Relaxed surfaces of Tl2BaGeTe4 (P-421c)

Miller indices refer to the conventional cell with roughly a = 8.2 Å, c = 8.3 Å. A slab's termination, or an adsorbate's site, needn't be the most stable one. Unless it was free, the lattice is the bulk crystal's, which may come from another functional.

A (100) slab (4 Ba, 4 Ge, 16 Te and 8 Tl atoms), relaxed in r2SCAN:
32
Lattice="8.1846 0 0 0 8.5575 0 0 0 31.4597" pbc="T T F"
Te 0.975 6.119 8.037
Te 6.676 2.735 8.451
Tl 4.071 5.24 9.172
Tl 4.191 0.909 9.533
Ge 0.013 4.432 9.692
Ba 0.118 0.116 10.154
Te 2.026 3.082 10.849
Te 6.729 5.735 11.46
Te 2.772 7.08 12.033
Te 5.659 1.483 12.313
Tl 0.032 3.512 13.605
Ba 4.089 4.305 13.68
Ge 4.033 0.005 13.757
Tl 8.134 7.808 13.782
Te 2.389 1.517 15.103
Te 5.39 7.094 15.468
Te 1.298 5.742 15.992
Te 6.481 2.762 16.356
Ge 8.125 4.273 17.703
Tl 4.041 5.028 17.678
Ba 8.181 8.532 17.78
Tl 4.125 0.766 17.855
Te 1.566 2.796 19.147
Te 6.864 5.756 19.426
Te 2.637 7.101 19.999
Te 6.119 1.197 20.611
Ba 4.21 4.163 21.305
Ge 4.105 8.404 21.768
Tl 0.098 3.37 21.927
Tl 8.163 7.596 22.287
Te 2.584 1.544 23.009
Te 5.067 6.717 23.422

A (210) slab (6 Ba, 6 Ge, 24 Te and 12 Tl atoms), relaxed in r2SCAN with the first 19 atoms held:
48
Lattice="8.5575 0 0 0 18.3013 0 0 0 29.0048" pbc="T T F"
Te 1.506 3.938 12.11
Te 5.784 5.374 12.589
Te 7.052 13.244 13.229
Ba 0 7.321 13.507
Ge 4.279 7.321 13.507
Tl 3.624 16.471 13.507
Tl 7.903 16.471 13.507
Te 7.052 1.397 13.784
Te 5.784 9.267 14.424
Te 1.506 10.703 14.903
Te 2.773 0.918 15.221
Tl 0.655 3.66 15.337
Tl 4.933 3.66 15.337
Ge 0 12.811 15.337
Ba 4.279 12.811 15.337
Te 2.773 6.403 15.453
Te 1.506 14.919 15.77
Te 5.784 16.355 16.249
Te 7.052 5.924 16.889
Te 2.729 15.143 8.048
Tl 7.869 18.041 8.449
Tl 3.625 18.083 8.447
Te 6.261 12.927 8.809
Te 6.937 2.441 9.646
Ge 4.508 14.477 9.797
Ba 0.163 14.727 10.381
Te 5.683 16.713 10.649
Te 1.41 18.15 11.045
Tl 5.308 10.805 11.316
Te 2.791 8.208 11.575
Ge 8.479 1.978 11.662
Tl 0.997 10.912 11.715
Ba 4.267 1.938 11.837
Te 3.163 13.407 11.85
Ba 0.03 18.233 17.043
Tl 3.468 8.967 17.161
Ge 4.237 18.225 17.152
Tl 7.978 9.274 17.276
Te 7.061 12.42 17.384
Te 5.753 1.828 18.177
Te 1.277 3.079 18.715
Ba 4.194 5.088 18.707
Ge 8.498 5.381 19.005
Te 2.74 17.338 19.057
Te 1.603 7.293 19.5
Tl 3.607 1.533 20.676
Tl 7.694 2.043 20.968
Te 6.856 5.05 20.979

A (101) slab (4 Ba, 4 Ge, 16 Te and 8 Tl atoms), relaxed in r2SCAN:
32
Lattice="8.1846 0 0 0 11.8414 0 0 0 27.6296" pbc="T T F"
Te 3.22 3.13 8.399
Tl 4.095 6.646 8.435
Ba 4.046 11.674 8.691
Te 6.453 9.081 8.806
Tl 0.147 3.139 9.974
Te 1.188 11.566 10.622
Ge 4.104 3.267 10.824
Te 1.741 7.311 10.777
Ge 8.16 9.247 10.755
Te 5.613 5.39 10.893
Te 5.633 1.201 11.288
Tl 4.016 9.717 11.567
Te 2.188 3.447 12.627
Te 6.852 9.165 13.059
Tl 8.09 5.937 13.21
Ba 8.098 0.604 13.797
Ba 4.006 6.371 13.833
Tl 3.998 1.038 14.42
Te 2.759 9.651 14.571
Te 6.28 3.528 15.003
Tl 8.108 9.099 16.063
Te 1.54 5.774 16.342
Te 1.521 1.585 16.737
Ge 0.012 3.708 16.805
Ge 4.068 9.57 16.875
Te 5.833 11.506 16.853
Te 5.28 7.251 17.008
Tl 4.239 3.837 17.655
Te 2.361 9.735 18.824
Ba 8.138 7.142 18.939
Tl 0.003 0.329 19.194
Te 7.313 3.845 19.23
